Relaxed surfaces of La4Ir (I41/amd)

Miller indices refer to the conventional cell with roughly a = 8.8 Å, c = 8.5 Å. A slab's termination, or an adsorbate's site, needn't be the most stable one. Unless it was free, the lattice is the bulk crystal's, which may come from another functional.

A (101) slab (6 Ir and 24 La atoms), relaxed in PBEsol with the first 10 atoms held:
30
Lattice="7.5367 0 0 -2.4055 7.1425 0 0 0 32.0682" pbc="T T F"
La 4.875 4.619 13.938
La 2.708 0.762 14.444
La 6.476 1.317 14.758
La 0.979 4.156 14.758
Ir 2.927 6.019 15.269
Ir 1.564 1.584 16.799
La 3.512 3.446 17.31
La -1.985 6.285 17.31
La 1.783 6.84 17.624
La -0.384 2.983 18.131
La 2.345 1.023 7.726
La 5.561 4.127 8.332
La 6.064 0.491 8.759
La 1.63 4.811 8.759
Ir 0.628 2.256 9.288
Ir 4.227 5.085 10.469
La 3.268 2.526 11.094
La -1.191 6.81 11.094
La -0.579 3.123 11.598
La 2.379 6.412 12.019
La 2.112 1.19 20.05
La 5.07 4.479 20.47
La 5.682 0.792 20.974
La 1.223 5.076 20.974
Ir 0.264 2.518 21.599
Ir 3.863 5.346 22.781
La 2.861 2.792 23.309
La -1.573 7.112 23.309
La -1.07 3.476 23.736
La 2.146 6.58 24.342

A (112) slab (6 Ir and 24 La atoms), relaxed in PBEsol with the first 14 atoms held:
30
Lattice="7.5367 0 0 0 12.4373 0 0 0 25.9581" pbc="T T F"
La 0.42 5.9 11.112
La 4.189 6.537 11.112
La 1.345 0.319 11.333
La 5.113 12.119 11.333
La 5.918 3.428 12.508
La 2.149 9.009 12.508
Ir 3.97 1.555 12.979
Ir 0.201 10.883 12.979
La 2.022 3.428 13.45
La 5.79 9.009 13.45
La 6.594 0.319 14.625
La 2.826 12.119 14.625
La 7.519 5.9 14.847
La 3.75 6.537 14.847
La 2.752 5.749 7.946
La 6.52 6.688 7.946
La 7.168 2.87 8.88
La 3.4 9.568 8.88
Ir 5.338 4.71 9.464
Ir 1.57 7.728 9.464
La 3.339 2.833 10.003
La 7.107 9.604 10.003
La 4.6 2.833 15.955
La 0.832 9.604 15.955
Ir 2.601 4.71 16.494
Ir 6.369 7.728 16.494
La 0.771 2.87 17.078
La 4.539 9.568 17.078
La 5.187 5.749 18.012
La 1.419 6.688 18.012

A (103) slab (8 Ir and 32 La atoms), relaxed in PBEsol with the first 12 atoms held:
40
Lattice="8.7945 0 0 -4.3973 13.8619 0 0 0 27.125" pbc="T T F"
La -2.199 8.616 11.734
La 6.596 0.014 12.69
La 0.451 6.299 13.223
La 3.946 6.299 13.223
Ir -2.199 10.919 13.225
La -2.199 13.659 13.361
La 6.596 3.341 13.764
Ir 6.596 6.081 13.9
La 0.451 10.701 13.902
La 3.946 10.701 13.902
La 2.199 3.124 14.435
La -2.199 8.383 15.391
La -0.254 3.169 7.888
La 4.651 3.169 7.888
La 2.199 0.169 8.524
La 2.199 13.775 8.975
Ir 2.199 2.803 9.164
Ir 6.596 2.513 9.91
La 2.199 5.31 10.286
La -0.465 11.805 10.639
La 4.862 11.805 10.639
La 6.596 5.174 10.678
La 2.199 8.872 11.056
La 0.332 2.1 11.28
La 4.066 2.1 11.28
Ir 2.199 11.551 11.27
La 4.729 1.038 15.845
La 8.463 1.038 15.845
Ir 2.199 5.449 15.855
La 2.199 8.127 16.069
La -2.199 11.826 16.447
La -0.465 5.194 16.486
La 4.862 5.194 16.486
La 2.199 11.689 16.839
Ir 2.199 0.625 17.215
Ir 6.596 0.335 17.961
La 2.199 3.225 18.15
La 6.596 2.968 18.601
La -4.143 13.831 19.237
La -0.254 13.831 19.237

A (001) slab (6 Ir and 24 La atoms), relaxed in PBEsol with the first 10 atoms held:
30
Lattice="8.7945 0 0 0 8.7945 0 0 0 27.7084" pbc="T T F"
La 1.748 2.199 12.078
La 7.047 2.199 12.078
Ir 4.397 2.199 12.79
La 4.397 4.848 13.502
La 4.397 8.344 13.502
La 0 4.848 14.207
La 0 8.344 14.207
Ir 0 2.199 14.919
La 2.649 2.199 15.631
La 6.145 2.199 15.631
La 2.467 6.596 7.894
La 6.328 6.596 7.894
Ir 0 6.596 9.193
La 0 0.509 9.426
La 0 3.888 9.426
La 4.397 0.515 9.916
La 4.397 3.883 9.916
Ir 4.397 6.596 10.072
La 1.844 6.596 11.464
La 6.951 6.596 11.464
La 2.553 6.596 16.245
La 6.241 6.596 16.245
Ir 0 6.596 17.636
La 0 0.515 17.793
La 0 3.883 17.793
La 4.397 0.509 18.283
La 4.397 3.888 18.283
Ir 4.397 6.596 18.516
La 1.931 6.596 19.814
La 6.864 6.596 19.814
